Relaxed crystal structures

Ag24FeSb7O32 (P1), relaxed in r2SCAN:
{"group": "P1", "cell": {"a": 10.045, "b": 11.232, "c": 11.22, "alpha": 78.57, "beta": 63.76, "gamma": 116.87}, "sites": [["Ag", "1a", 0, 0.0902, 0.9098], ["Ag", "1a", 0.8183, 0.5159, 0.7238], ["Ag", "1a", 0.0392, 0.683, 0.8144], ["Ag", "1a", 0.1893, 0.4797, 0.2695], ["Ag", "1a", 0.0392, 0.3969, 0.6227], ["Ag", "1a", 0.2784, 0.2785, 0.9807], ["Ag", "1a", 0.0037, 0.3844, 0.1254], ["Ag", "1a", 0.7596, 0.7533, 0.0068], ["Ag", "1a", 0.4694, 0.6437, 0.3726], ["Ag", "1a", 0.2151, 0.4619, 0.7991], ["Ag", "1a", 0.5527, 0.6299, 0.8791], ["Ag", "1a", 0.8234, 0.0716, 0.6962], ["Ag", "1a", -0.0142, 0.5883, 0.4109], ["Ag", "1a", 0.8344, 0.0263, 0.2211], ["Ag", "1a", 0.0372, 0.1728, 0.3265], ["Ag", "1a", 0.2151, 0.9961, 0.7597], ["Ag", "1a", 0.0323, 0.8918, 0.1222], ["Ag", "1a", 0.2712, 0.7718, 0.4874], ["Ag", "1a", -0.0054, 0.8886, 0.6348], ["Ag", "1a", 0.7489, 0.2557, 0.5235], ["Ag", "1a", 0.4612, 0.1434, 0.8724], ["Ag", "1a", 0.2112, 0.9594, 0.3128], ["Ag", "1a", 0.5637, 0.1473, 0.3823], ["Ag", "1a", 0.8162, 0.566, 0.2106], ["Fe", "1a", 0.5081, 0.3997, 0.6091], ["Sb", "1a", 0.7346, 0.7368, 0.5148], ["Sb", "1a", 0.5262, 0.8775, 0.6264], ["Sb", "1a", 0.293, 0.7769, 0.9742], ["Sb", "1a", 0.5065, 0.8918, 0.1088], ["Sb", "1a", 0.7362, 0.2384, 0.0144], ["Sb", "1a", 0.5242, 0.3733, 0.1307], ["Sb", "1a", 0.3037, 0.2849, 0.4775], ["O", "1a", 0.0857, 0.5767, 0.163], ["O", "1a", 0.6889, 0.8743, 0.1162], ["O", "1a", 0.9478, 0.9272, 0.3153], ["O", "1a", 0.3467, 0.8869, 0.6048], ["O", "1a", 0.1137, 0.8041, 0.9711], ["O", "1a", 0.7357, 0.0869, 0.45], ["O", "1a", 0.9113, 0.7353, 0.5482], ["O", "1a", 0.3123, 0.2316, 0.7966], ["O", "1a", 0.3248, 0.9019, 0.0802], ["O", "1a", 0.5156, 0.527, 0.7005], ["O", "1a", 0.7037, 0.8448, 0.6393], ["O", "1a", 0.5113, 0.9696, 0.7658], ["O", "1a", 0.3103, 0.6853, 0.8359], ["O", "1a", 0.5552, 0.7697, 0.5044], ["O", "1a", 0.7152, 0.5981, 0.4264], ["O", "1a", 0.4819, 0.7744, 0.9958], ["O", "1a", 0.0924, 0.0844, 0.6669], ["O", "1a", 0.6727, 0.3811, 0.6201], ["O", "1a", 0.9441, 0.4294, 0.8163], ["O", "1a", 0.3405, 0.3774, 0.1125], ["O", "1a", 0.1232, 0.3101, 0.4728], ["O", "1a", 0.7316, 0.577, 0.945], ["O", "1a", 0.9148, 0.2326, 0.0407], ["O", "1a", 0.2949, 0.7077, 0.313], ["O", "1a", 0.3407, 0.4131, 0.5774], ["O", "1a", 0.5187, 0.0279, 0.2043], ["O", "1a", 0.7071, 0.3453, 0.1386], ["O", "1a", 0.5184, 0.472, 0.2631], ["O", "1a", 0.3152, 0.1856, 0.3441], ["O", "1a", 0.5457, 0.2589, 0.0136], ["O", "1a", 0.7185, 0.1033, 0.919], ["O", "1a", 0.4907, 0.2868, 0.5027]]}

Ag24NiSb7O32 (C2), relaxed in r2SCAN:
{"group": "C2", "cell": {"a": 14.097, "b": 14.034, "c": 11.255, "beta": 128.39}, "sites": [["Ag", "2a", 0, 0, 0], ["Ag", "2a", 0, 0.2107, 0], ["Ag", "2a", 0, 0.5098, 0], ["Ag", "2a", 0, 0.7498, 0], ["Ag", "2b", 0, 0.2349, 0.5], ["Ag", "2b", 0, 0.735, 0.5], ["Ag", "4c", 0.0114, 0.1354, 0.246], ["Ag", "4c", 0.0482, 0.641, 0.2518], ["Ag", "4c", 0.2284, 0.413, 0.2506], ["Ag", "4c", 0.2279, 0.8671, 0.2542], ["Ag", "4c", 0.2324, 0.0339, 0.9997], ["Ag", "4c", 0.2346, 0.6373, 0.7298], ["Ag", "4c", 0.2404, 0.0566, 0.5001], ["Ag", "4c", 0.2425, 0.2718, 0.4597], ["Ag", "4c", 0.2445, 0.1324, 0.7628], ["Ni", "2b", 0, 0.0045, 0.5], ["Sb", "2b", 0, 0.4874, 0.5], ["Sb", "4c", 0.0004, 0.8947, 0.7259], ["Sb", "4c", 0.0271, 0.3842, 0.7649], ["Sb", "4c", 0.2341, 0.7775, 0.9772], ["O", "4c", 0.0624, 0.4874, 0.2265], ["O", "4c", 0.074, 0.2877, 0.2373], ["O", "4c", 0.0775, 0.3795, 0.4649], ["O", "4c", 0.0902, 0.0006, 0.7144], ["O", "4c", 0.0911, 0.9841, 0.2439], ["O", "4c", 0.0945, 0.9103, 0.4978], ["O", "4c", 0.1011, 0.1019, 0.5204], ["O", "4c", 0.103, 0.5835, 0.504], ["O", "4c", 0.1068, 0.79, 0.3053], ["O", "4c", 0.1162, 0.4776, 0.7283], ["O", "4c", 0.1185, 0.7963, 0.7513], ["O", "4c", 0.1208, 0.8785, 0.9567], ["O", "4c", 0.144, 0.2839, 0.7933], ["O", "4c", 0.1481, 0.6768, 0.9978], ["O", "4c", 0.1573, 0.3862, 0.9927], ["O", "4c", 0.1738, 0.182, 0.0406]]}

Ag24RhSb7O32 (P1), relaxed in r2SCAN:
{"group": "P1", "cell": {"a": 10.051, "b": 11.276, "c": 11.215, "alpha": 78.41, "beta": 63.82, "gamma": 116.71}, "sites": [["Ag", "1a", 0, 0.0902, 0.9098], ["Ag", "1a", 0.842, 0.5455, 0.705], ["Ag", "1a", 0.0436, 0.7021, 0.8053], ["Ag", "1a", 0.1759, 0.4852, 0.2696], ["Ag", "1a", 0.0399, 0.4056, 0.6146], ["Ag", "1a", 0.2772, 0.2972, 0.9816], ["Ag", "1a", 0.0127, 0.3894, 0.1081], ["Ag", "1a", 0.757, 0.7596, 0.001], ["Ag", "1a", 0.487, 0.66, 0.3555], ["Ag", "1a", 0.2132, 0.4791, 0.7859], ["Ag", "1a", 0.5582, 0.6445, 0.8722], ["Ag", "1a", 0.8237, 0.0855, 0.6889], ["Ag", "1a", -0.0038, 0.6167, 0.3913], ["Ag", "1a", 0.8327, 0.0398, 0.2152], ["Ag", "1a", 0.0373, 0.1827, 0.3224], ["Ag", "1a", 0.243, 1.0207, 0.744], ["Ag", "1a", 0.0252, 0.8947, 0.1189], ["Ag", "1a", 0.2794, 0.7808, 0.4778], ["Ag", "1a", -0.0088, 0.9033, 0.64], ["Ag", "1a", 0.7519, 0.2711, 0.5286], ["Ag", "1a", 0.4441, 0.1435, 0.8824], ["Ag", "1a", 0.2159, 0.9718, 0.3118], ["Ag", "1a", 0.5879, 0.1719, 0.3665], ["Ag", "1a", 0.8156, 0.5642, 0.2109], ["Rh", "1a", 0.5117, 0.418, 0.6094], ["Sb", "1a", 0.7462, 0.7607, 0.5042], ["Sb", "1a", 0.53, 0.8944, 0.6167], ["Sb", "1a", 0.2894, 0.7833, 0.9669], ["Sb", "1a", 0.5031, 0.8988, 0.1014], ["Sb", "1a", 0.7304, 0.2442, 0.0065], ["Sb", "1a", 0.5246, 0.3823, 0.1272], ["Sb", "1a", 0.3037, 0.2938, 0.4748], ["O", "1a", 0.0861, 0.579, 0.151], ["O", "1a", 0.691, 0.8858, 0.1031], ["O", "1a", 0.9607, 0.9467, 0.3035], ["O", "1a", 0.3495, 0.8993, 0.5937], ["O", "1a", 0.1074, 0.8073, 0.966], ["O", "1a", 0.7374, 0.1068, 0.4466], ["O", "1a", 0.9167, 0.7564, 0.546], ["O", "1a", 0.3006, 0.2341, 0.8107], ["O", "1a", 0.3112, 0.8992, 0.0819], ["O", "1a", 0.5228, 0.556, 0.6955], ["O", "1a", 0.7127, 0.869, 0.6264], ["O", "1a", 0.5048, 0.9793, 0.7616], ["O", "1a", 0.3161, 0.6987, 0.8227], ["O", "1a", 0.5706, 0.7951, 0.4863], ["O", "1a", 0.737, 0.6223, 0.4152], ["O", "1a", 0.4804, 0.7837, 0.9867], ["O", "1a", 0.0832, 0.1003, 0.6676], ["O", "1a", 0.6802, 0.3962, 0.6279], ["O", "1a", 0.9332, 0.435, 0.8077], ["O", "1a", 0.3434, 0.3933, 0.1114], ["O", "1a", 0.1329, 0.3278, 0.4604], ["O", "1a", 0.7339, 0.5848, 0.9404], ["O", "1a", 0.9159, 0.2402, 0.0228], ["O", "1a", 0.2985, 0.7147, 0.3059], ["O", "1a", 0.3458, 0.432, 0.5666], ["O", "1a", 0.5179, 0.034, 0.1972], ["O", "1a", 0.7081, 0.3517, 0.1301], ["O", "1a", 0.5264, 0.4797, 0.2602], ["O", "1a", 0.3151, 0.1958, 0.3416], ["O", "1a", 0.5356, 0.2636, 0.0147], ["O", "1a", 0.7038, 0.1096, 0.9121], ["O", "1a", 0.4747, 0.2799, 0.5124]]}

Ag24FeSb7O32 (P1), relaxed in HSEsol:
{"group": "P1", "cell": {"a": 9.973, "b": 11.12, "c": 11.111, "alpha": 78.75, "beta": 63.65, "gamma": 116.91}, "sites": [["Ag", "1a", 0, 0.0902, 0.9098], ["Ag", "1a", 0.8124, 0.5106, 0.7304], ["Ag", "1a", 0.0314, 0.6689, 0.8275], ["Ag", "1a", 0.1944, 0.4733, 0.2759], ["Ag", "1a", 0.0321, 0.3837, 0.6319], ["Ag", "1a", 0.2796, 0.2726, 0.9844], ["Ag", "1a", 0.0004, 0.3779, 0.1308], ["Ag", "1a", 0.7529, 0.7437, 0.0179], ["Ag", "1a", 0.4667, 0.6347, 0.3791], ["Ag", "1a", 0.2125, 0.4565, 0.802], ["Ag", "1a", 0.5512, 0.6234, 0.8852], ["Ag", "1a", 0.8174, 0.0556, 0.7074], ["Ag", "1a", -0.013, 0.5831, 0.4147], ["Ag", "1a", 0.827, 0.0195, 0.2267], ["Ag", "1a", 0.0299, 0.162, 0.336], ["Ag", "1a", 0.2071, 0.9832, 0.7729], ["Ag", "1a", 0.0239, 0.8772, 0.1327], ["Ag", "1a", 0.2717, 0.7684, 0.4925], ["Ag", "1a", -0.0041, 0.8816, 0.6345], ["Ag", "1a", 0.7412, 0.2453, 0.5295], ["Ag", "1a", 0.4622, 0.1355, 0.8769], ["Ag", "1a", 0.2085, 0.9554, 0.3104], ["Ag", "1a", 0.5543, 0.1342, 0.3892], ["Ag", "1a", 0.81, 0.5475, 0.2222], ["Fe", "1a", 0.5062, 0.3916, 0.6142], ["Sb", "1a", 0.7299, 0.7293, 0.5202], ["Sb", "1a", 0.52, 0.8682, 0.6351], ["Sb", "1a", 0.2892, 0.7673, 0.9834], ["Sb", "1a", 0.5049, 0.885, 0.1159], ["Sb", "1a", 0.7332, 0.2326, 0.0193], ["Sb", "1a", 0.5184, 0.3651, 0.1377], ["Sb", "1a", 0.2983, 0.2738, 0.4853], ["O", "1a", 0.0865, 0.5667, 0.1715], ["O", "1a", 0.6897, 0.8704, 0.1204], ["O", "1a", 0.9379, 0.9186, 0.3199], ["O", "1a", 0.3383, 0.8754, 0.6166], ["O", "1a", 0.1077, 0.7916, 0.9827], ["O", "1a", 0.7287, 0.077, 0.4583], ["O", "1a", 0.9097, 0.7297, 0.549], ["O", "1a", 0.3138, 0.2232, 0.8018], ["O", "1a", 0.3218, 0.8928, 0.0889], ["O", "1a", 0.5137, 0.5183, 0.7053], ["O", "1a", 0.6987, 0.8363, 0.6457], ["O", "1a", 0.5056, 0.9596, 0.7751], ["O", "1a", 0.3073, 0.6762, 0.8444], ["O", "1a", 0.5463, 0.758, 0.5152], ["O", "1a", 0.7071, 0.5899, 0.4321], ["O", "1a", 0.4802, 0.7674, 1.0028], ["O", "1a", 0.0928, 0.072, 0.6728], ["O", "1a", 0.675, 0.3772, 0.6199], ["O", "1a", 0.9375, 0.4221, 0.8201], ["O", "1a", 0.3324, 0.3656, 0.1215], ["O", "1a", 0.1152, 0.2964, 0.4841], ["O", "1a", 0.7247, 0.5696, 0.9538], ["O", "1a", 0.9131, 0.2289, 0.0444], ["O", "1a", 0.2947, 0.7022, 0.3209], ["O", "1a", 0.3339, 0.4001, 0.5879], ["O", "1a", 0.5174, 0.0228, 0.2094], ["O", "1a", 0.7028, 0.339, 0.144], ["O", "1a", 0.5099, 0.4617, 0.2722], ["O", "1a", 0.3127, 0.1766, 0.3501], ["O", "1a", 0.5417, 0.2513, 0.0199], ["O", "1a", 0.7146, 0.0958, 0.9255], ["O", "1a", 0.4902, 0.2812, 0.5062]]}

Ag24RuSb7O32 (P1), relaxed in r2SCAN:
{"group": "P1", "cell": {"a": 10.089, "b": 11.258, "c": 11.254, "alpha": 78.73, "beta": 63.42, "gamma": 116.66}, "sites": [["Ag", "1a", 0, 0.0902, 0.9098], ["Ag", "1a", 0.8432, 0.5324, 0.7122], ["Ag", "1a", 0.0483, 0.6829, 0.816], ["Ag", "1a", 0.2048, 0.4924, 0.2573], ["Ag", "1a", 0.0422, 0.3991, 0.6142], ["Ag", "1a", 0.2822, 0.2793, 0.9797], ["Ag", "1a", 0.0068, 0.3928, 0.1228], ["Ag", "1a", 0.7646, 0.7578, 0.0011], ["Ag", "1a", 0.4709, 0.6494, 0.3712], ["Ag", "1a", 0.2212, 0.4688, 0.8], ["Ag", "1a", 0.5655, 0.6402, 0.8737], ["Ag", "1a", 0.8295, 0.0762, 0.6925], ["Ag", "1a", -0.0029, 0.5963, 0.4037], ["Ag", "1a", 0.8317, 0.0295, 0.2205], ["Ag", "1a", 0.0474, 0.1859, 0.3128], ["Ag", "1a", 0.2075, 0.9935, 0.7562], ["Ag", "1a", 0.0459, 0.9074, 0.1172], ["Ag", "1a", 0.2817, 0.7851, 0.4825], ["Ag", "1a", 0.001, 0.8931, 0.6291], ["Ag", "1a", 0.7653, 0.2636, 0.5164], ["Ag", "1a", 0.4748, 0.1507, 0.8671], ["Ag", "1a", 0.219, 0.9668, 0.3071], ["Ag", "1a", 0.582, 0.1568, 0.3719], ["Ag", "1a", 0.8253, 0.5842, 0.1941], ["Ru", "1a", 0.5139, 0.4052, 0.6029], ["Sb", "1a", 0.7442, 0.7483, 0.5087], ["Sb", "1a", 0.5327, 0.8852, 0.6235], ["Sb", "1a", 0.2989, 0.785, 0.9716], ["Sb", "1a", 0.5131, 0.8982, 0.1054], ["Sb", "1a", 0.7461, 0.245, 0.0075], ["Sb", "1a", 0.5339, 0.38, 0.1218], ["Sb", "1a", 0.3064, 0.2883, 0.4682], ["O", "1a", 0.0887, 0.5858, 0.1593], ["O", "1a", 0.693, 0.8774, 0.1126], ["O", "1a", 0.9567, 0.9392, 0.3123], ["O", "1a", 0.3552, 0.8959, 0.6018], ["O", "1a", 0.125, 0.8181, 0.9667], ["O", "1a", 0.7433, 0.0928, 0.4463], ["O", "1a", 0.9171, 0.7412, 0.5427], ["O", "1a", 0.3083, 0.2277, 0.8002], ["O", "1a", 0.3324, 0.9091, 0.0779], ["O", "1a", 0.5232, 0.5394, 0.6961], ["O", "1a", 0.7089, 0.852, 0.6363], ["O", "1a", 0.5189, 0.976, 0.7635], ["O", "1a", 0.3149, 0.6939, 0.8327], ["O", "1a", 0.5637, 0.7791, 0.4995], ["O", "1a", 0.7289, 0.6134, 0.4153], ["O", "1a", 0.4831, 0.7772, 0.996], ["O", "1a", 0.0972, 0.0899, 0.6587], ["O", "1a", 0.6867, 0.3865, 0.6155], ["O", "1a", 0.9545, 0.4332, 0.8081], ["O", "1a", 0.353, 0.3866, 0.1021], ["O", "1a", 0.1274, 0.3132, 0.4621], ["O", "1a", 0.7423, 0.5837, 0.9378], ["O", "1a", 0.9235, 0.2408, 0.0357], ["O", "1a", 0.303, 0.7175, 0.3107], ["O", "1a", 0.3388, 0.4164, 0.5694], ["O", "1a", 0.5287, 0.0362, 0.1981], ["O", "1a", 0.7163, 0.3529, 0.1301], ["O", "1a", 0.524, 0.4766, 0.2562], ["O", "1a", 0.3234, 0.1922, 0.3333], ["O", "1a", 0.5582, 0.2668, 0.0044], ["O", "1a", 0.7271, 0.1075, 0.9148], ["O", "1a", 0.4912, 0.2867, 0.4943]]}

Ag24CrSb7O32 (P1), relaxed in r2SCAN:
{"group": "P1", "cell": {"a": 9.976, "b": 11.322, "c": 11.239, "alpha": 77.36, "beta": 64.41, "gamma": 116.47}, "sites": [["Ag", "1a", 0, 0.0902, 0.9098], ["Ag", "1a", 0.8508, 0.5499, 0.7007], ["Ag", "1a", 0.0461, 0.7068, 0.8031], ["Ag", "1a", 0.169, 0.4816, 0.2792], ["Ag", "1a", 0.0436, 0.4059, 0.6177], ["Ag", "1a", 0.2756, 0.3156, 0.9886], ["Ag", "1a", 0.0142, 0.3909, 0.1032], ["Ag", "1a", 0.7561, 0.7602, 0.0104], ["Ag", "1a", 0.4944, 0.6591, 0.3556], ["Ag", "1a", 0.216, 0.4854, 0.7782], ["Ag", "1a", 0.566, 0.6522, 0.8743], ["Ag", "1a", 0.8225, 0.087, 0.6918], ["Ag", "1a", 0.0013, 0.6337, 0.3835], ["Ag", "1a", 0.8528, 0.0516, 0.2088], ["Ag", "1a", 0.0405, 0.178, 0.3348], ["Ag", "1a", 0.2439, 1.0203, 0.7522], ["Ag", "1a", -0.0141, 0.8627, 0.1364], ["Ag", "1a", 0.2803, 0.7771, 0.4784], ["Ag", "1a", -0.0083, 0.9057, 0.6392], ["Ag", "1a", 0.7496, 0.2688, 0.5236], ["Ag", "1a", 0.3798, 0.1229, 0.9326], ["Ag", "1a", 0.2131, 0.9763, 0.3125], ["Ag", "1a", 0.5774, 0.1645, 0.3712], ["Ag", "1a", 0.8014, 0.5199, 0.2529], ["Cr", "1a", 0.5073, 0.4123, 0.6257], ["Sb", "1a", 0.74, 0.7563, 0.5086], ["Sb", "1a", 0.5293, 0.8934, 0.6175], ["Sb", "1a", 0.289, 0.7841, 0.9657], ["Sb", "1a", 0.5006, 0.8985, 0.1035], ["Sb", "1a", 0.7263, 0.2431, 0.0079], ["Sb", "1a", 0.5292, 0.3868, 0.1307], ["Sb", "1a", 0.3093, 0.2939, 0.48], ["O", "1a", 0.0927, 0.5765, 0.1487], ["O", "1a", 0.6881, 0.8861, 0.109], ["O", "1a", 0.9531, 0.9419, 0.3046], ["O", "1a", 0.3504, 0.8995, 0.5905], ["O", "1a", 0.0997, 0.8001, 0.9689], ["O", "1a", 0.7408, 0.1045, 0.4439], ["O", "1a", 0.9147, 0.7564, 0.5489], ["O", "1a", 0.3038, 0.2514, 0.8165], ["O", "1a", 0.3046, 0.8955, 0.0839], ["O", "1a", 0.5203, 0.5469, 0.6986], ["O", "1a", 0.7106, 0.8648, 0.6294], ["O", "1a", 0.5037, 0.9806, 0.7584], ["O", "1a", 0.3153, 0.6983, 0.825], ["O", "1a", 0.5586, 0.7859, 0.4972], ["O", "1a", 0.7306, 0.6221, 0.4212], ["O", "1a", 0.4844, 0.7902, 0.9849], ["O", "1a", 0.0834, 0.0985, 0.6712], ["O", "1a", 0.6723, 0.3958, 0.6147], ["O", "1a", 0.9312, 0.4342, 0.8081], ["O", "1a", 0.3461, 0.4019, 0.1204], ["O", "1a", 0.1407, 0.3325, 0.4644], ["O", "1a", 0.7372, 0.5904, 0.9448], ["O", "1a", 0.9137, 0.2388, 0.0235], ["O", "1a", 0.2946, 0.7124, 0.3081], ["O", "1a", 0.359, 0.4302, 0.5688], ["O", "1a", 0.5108, 0.0322, 0.1985], ["O", "1a", 0.7099, 0.3494, 0.1306], ["O", "1a", 0.5384, 0.4787, 0.2651], ["O", "1a", 0.317, 0.1975, 0.3461], ["O", "1a", 0.5347, 0.2702, 0.0162], ["O", "1a", 0.6995, 0.1105, 0.9142], ["O", "1a", 0.4717, 0.2746, 0.5266]]}

Ag24CoSb7O32 (P1), relaxed in r2SCAN:
{"group": "P1", "cell": {"a": 9.977, "b": 11.284, "c": 11.209, "alpha": 77.7, "beta": 64.37, "gamma": 116.93}, "sites": [["Ag", "1a", 0, 0.0902, 0.9098], ["Ag", "1a", 0.8197, 0.5402, 0.7123], ["Ag", "1a", 0.0255, 0.6949, 0.809], ["Ag", "1a", 0.1626, 0.4692, 0.2818], ["Ag", "1a", 0.0266, 0.3948, 0.6197], ["Ag", "1a", 0.2733, 0.2955, 0.9834], ["Ag", "1a", 0.0094, 0.3773, 0.1046], ["Ag", "1a", 0.7447, 0.754, 0.0059], ["Ag", "1a", 0.4809, 0.6507, 0.3562], ["Ag", "1a", 0.2045, 0.475, 0.7783], ["Ag", "1a", 0.5383, 0.632, 0.8779], ["Ag", "1a", 0.8116, 0.0706, 0.6981], ["Ag", "1a", -0.0219, 0.5953, 0.4065], ["Ag", "1a", 0.8261, 0.0349, 0.2142], ["Ag", "1a", 0.0168, 0.1656, 0.3354], ["Ag", "1a", 0.2354, 1.0127, 0.7553], ["Ag", "1a", -0.0066, 0.863, 0.1286], ["Ag", "1a", 0.2641, 0.7679, 0.481], ["Ag", "1a", -0.0134, 0.9007, 0.6328], ["Ag", "1a", 0.7257, 0.2597, 0.5384], ["Ag", "1a", 0.4268, 0.1339, 0.8878], ["Ag", "1a", 0.2045, 0.9736, 0.2982], ["Ag", "1a", 0.5561, 0.1511, 0.3747], ["Ag", "1a", 0.7945, 0.5125, 0.2549], ["Co", "1a", 0.5007, 0.4113, 0.6157], ["Sb", "1a", 0.7265, 0.7456, 0.5094], ["Sb", "1a", 0.517, 0.885, 0.6188], ["Sb", "1a", 0.2765, 0.7705, 0.9697], ["Sb", "1a", 0.4911, 0.8911, 0.1034], ["Sb", "1a", 0.7159, 0.2372, 0.009], ["Sb", "1a", 0.5136, 0.3747, 0.1371], ["Sb", "1a", 0.3003, 0.2877, 0.4844], ["O", "1a", 0.084, 0.5626, 0.1522], ["O", "1a", 0.6849, 0.8845, 0.1027], ["O", "1a", 0.9402, 0.9299, 0.3023], ["O", "1a", 0.3302, 0.8852, 0.5995], ["O", "1a", 0.0844, 0.7827, 0.9742], ["O", "1a", 0.7216, 0.1004, 0.4489], ["O", "1a", 0.9103, 0.7522, 0.5418], ["O", "1a", 0.3048, 0.2388, 0.8073], ["O", "1a", 0.2937, 0.8853, 0.0855], ["O", "1a", 0.5096, 0.5414, 0.7008], ["O", "1a", 0.7066, 0.8638, 0.6225], ["O", "1a", 0.4898, 0.9695, 0.763], ["O", "1a", 0.3076, 0.6871, 0.8259], ["O", "1a", 0.5507, 0.7824, 0.4927], ["O", "1a", 0.709, 0.6033, 0.4274], ["O", "1a", 0.4776, 0.782, 0.9838], ["O", "1a", 0.0812, 0.0871, 0.6754], ["O", "1a", 0.6669, 0.3937, 0.633], ["O", "1a", 0.9142, 0.4287, 0.8074], ["O", "1a", 0.3225, 0.3764, 0.1286], ["O", "1a", 0.1217, 0.3129, 0.4727], ["O", "1a", 0.7168, 0.5779, 0.9463], ["O", "1a", 0.9057, 0.2327, 0.0188], ["O", "1a", 0.287, 0.7037, 0.3081], ["O", "1a", 0.3364, 0.4202, 0.58], ["O", "1a", 0.5032, 0.0242, 0.2007], ["O", "1a", 0.705, 0.3479, 0.1288], ["O", "1a", 0.5223, 0.4742, 0.2661], ["O", "1a", 0.3142, 0.1864, 0.354], ["O", "1a", 0.5139, 0.2527, 0.0274], ["O", "1a", 0.6853, 0.1046, 0.9137], ["O", "1a", 0.48, 0.2856, 0.5192]]}

Ag24MnSb7O32 (C2), relaxed in r2SCAN:
{"group": "C2", "cell": {"a": 14.112, "b": 14.059, "c": 11.283, "beta": 128.47}, "sites": [["Ag", "2a", 0, 0, 0], ["Ag", "2a", 0, 0.2118, 0], ["Ag", "2a", 0, 0.5084, 0], ["Ag", "2a", 0, 0.7472, 0], ["Ag", "2b", 0, 0.2352, 0.5], ["Ag", "2b", 0, 0.7344, 0.5], ["Ag", "4c", 0.0146, 0.1342, 0.2444], ["Ag", "4c", 0.0476, 0.6399, 0.2519], ["Ag", "4c", 0.228, 0.4107, 0.2503], ["Ag", "4c", 0.2284, 0.8648, 0.2542], ["Ag", "4c", 0.231, 0.0339, 0.0024], ["Ag", "4c", 0.2334, 0.6371, 0.7284], ["Ag", "4c", 0.2414, 0.0558, 0.501], ["Ag", "4c", 0.2427, 0.2702, 0.461], ["Ag", "4c", 0.2485, 0.1314, 0.7682], ["Mn", "2b", 0, 0.0062, 0.5], ["Sb", "2b", 0, 0.4861, 0.5], ["Sb", "4c", 0.0002, 0.8936, 0.7275], ["Sb", "4c", 0.0272, 0.3833, 0.7649], ["Sb", "4c", 0.2341, 0.777, 0.9767], ["O", "4c", 0.0623, 0.4863, 0.2265], ["O", "4c", 0.0743, 0.2872, 0.2379], ["O", "4c", 0.0776, 0.3787, 0.4648], ["O", "4c", 0.0911, 0.9836, 0.2434], ["O", "4c", 0.0906, 0.9993, 0.7175], ["O", "4c", 0.0948, 0.9102, 0.4954], ["O", "4c", 0.1024, 0.5825, 0.5038], ["O", "4c", 0.1048, 0.1032, 0.5263], ["O", "4c", 0.1066, 0.7891, 0.3032], ["O", "4c", 0.1166, 0.4759, 0.728], ["O", "4c", 0.1179, 0.7964, 0.7507], ["O", "4c", 0.1207, 0.8767, 0.9577], ["O", "4c", 0.1435, 0.2821, 0.794], ["O", "4c", 0.1474, 0.6758, 0.9944], ["O", "4c", 0.1575, 0.3858, 0.9924], ["O", "4c", 0.1742, 0.1826, 0.043]]}

Ag24CuSb7O32 (P1), relaxed in r2SCAN:
{"group": "P1", "cell": {"a": 10.03, "b": 11.201, "c": 11.255, "alpha": 78.24, "beta": 63.55, "gamma": 116.55}, "sites": [["Ag", "1a", 0, 0.0902, 0.9098], ["Ag", "1a", 0.7534, 0.5059, 0.7411], ["Ag", "1a", -0.0474, 0.6398, 0.8639], ["Ag", "1a", 0.1535, 0.434, 0.3199], ["Ag", "1a", -0.0395, 0.3333, 0.6527], ["Ag", "1a", 0.2465, 0.2214, 0.998], ["Ag", "1a", -0.013, 0.3653, 0.1312], ["Ag", "1a", 0.7214, 0.7333, 0.0163], ["Ag", "1a", 0.5023, 0.6425, 0.3493], ["Ag", "1a", 0.1802, 0.4684, 0.7623], ["Ag", "1a", 0.4351, 0.5522, 0.9195], ["Ag", "1a", 0.7783, -0.0394, 0.7692], ["Ag", "1a", -0.0102, 0.575, 0.4334], ["Ag", "1a", 0.8061, 0.039, 0.2177], ["Ag", "1a", -0.0454, 0.1251, 0.3761], ["Ag", "1a", 0.1787, 0.9532, 0.8132], ["Ag", "1a", -0.0546, 0.8251, 0.1584], ["Ag", "1a", 0.2347, 0.7418, 0.5176], ["Ag", "1a", -0.0014, 0.8612, 0.6122], ["Ag", "1a", 0.7132, 0.2381, 0.5181], ["Ag", "1a", 0.5219, 0.1588, 0.8331], ["Ag", "1a", 0.1679, 0.9746, 0.2617], ["Ag", "1a", 0.4651, 0.0846, 0.42], ["Ag", "1a", 0.7734, 0.4781, 0.2652], ["Cu", "1a", 0.4787, 0.3782, 0.6161], ["Sb", "1a", 0.6874, 0.7135, 0.5286], ["Sb", "1a", 0.469, 0.843, 0.6627], ["Sb", "1a", 0.2556, 0.7424, 1.0116], ["Sb", "1a", 0.4845, 0.8791, 0.1281], ["Sb", "1a", 0.7029, 0.229, 0.0233], ["Sb", "1a", 0.4651, 0.3413, 0.1565], ["Sb", "1a", 0.2542, 0.2402, 0.5078], ["O", "1a", 0.0755, 0.5366, 0.196], ["O", "1a", 0.6919, 0.8817, 0.1063], ["O", "1a", 0.8676, 0.8996, 0.3217], ["O", "1a", 0.261, 0.825, 0.6693], ["O", "1a", 0.0456, 0.7306, 1.0287], ["O", "1a", 0.6519, 0.0479, 0.476], ["O", "1a", 0.9012, 0.7351, 0.5135], ["O", "1a", 0.3055, 0.1884, 0.8066], ["O", "1a", 0.2747, 0.8583, 0.1254], ["O", "1a", 0.498, 0.504, 0.7171], ["O", "1a", 0.6816, 0.84, 0.6356], ["O", "1a", 0.4489, 0.9345, 0.801], ["O", "1a", 0.2875, 0.6496, 0.8736], ["O", "1a", 0.4729, 0.7178, 0.5575], ["O", "1a", 0.6509, 0.5818, 0.4324], ["O", "1a", 0.4709, 0.7672, 1.0082], ["O", "1a", 0.0784, 0.0286, 0.6843], ["O", "1a", 0.6851, 0.3897, 0.5956], ["O", "1a", 0.8833, 0.4103, 0.8151], ["O", "1a", 0.2558, 0.3063, 0.1542], ["O", "1a", 0.0384, 0.2239, 0.5304], ["O", "1a", 0.6448, 0.5445, 0.9682], ["O", "1a", 0.9094, 0.2479, 0.0186], ["O", "1a", 0.2982, 0.6918, 0.332], ["O", "1a", 0.2673, 0.3512, 0.6237], ["O", "1a", 0.5122, 0.0192, 0.2181], ["O", "1a", 0.6856, 0.3524, 0.1297], ["O", "1a", 0.4306, 0.4316, 0.2943], ["O", "1a", 0.2913, 0.1494, 0.3661], ["O", "1a", 0.4838, 0.2182, 0.0494], ["O", "1a", 0.6701, 0.0886, 0.934], ["O", "1a", 0.4743, 0.2724, 0.4964]]}
